Relaxed crystal structures

Zn2Ge2AsP3 (C2), relaxed in r2SCAN+rVV10:
{"group": "C2", "cell": {"a": 12.103, "b": 5.474, "c": 5.493, "beta": 116.75}, "sites": [["Zn", "4c", 0.1292, 0, 0.8699], ["Ge", "4c", 0.1263, 0.5133, 0.381], ["As", "2a", 0, 0.2559, 0], ["P", "2b", 0, 0.7556, 0.5], ["P", "4c", 0.2502, 0.2594, 0.7446]]}
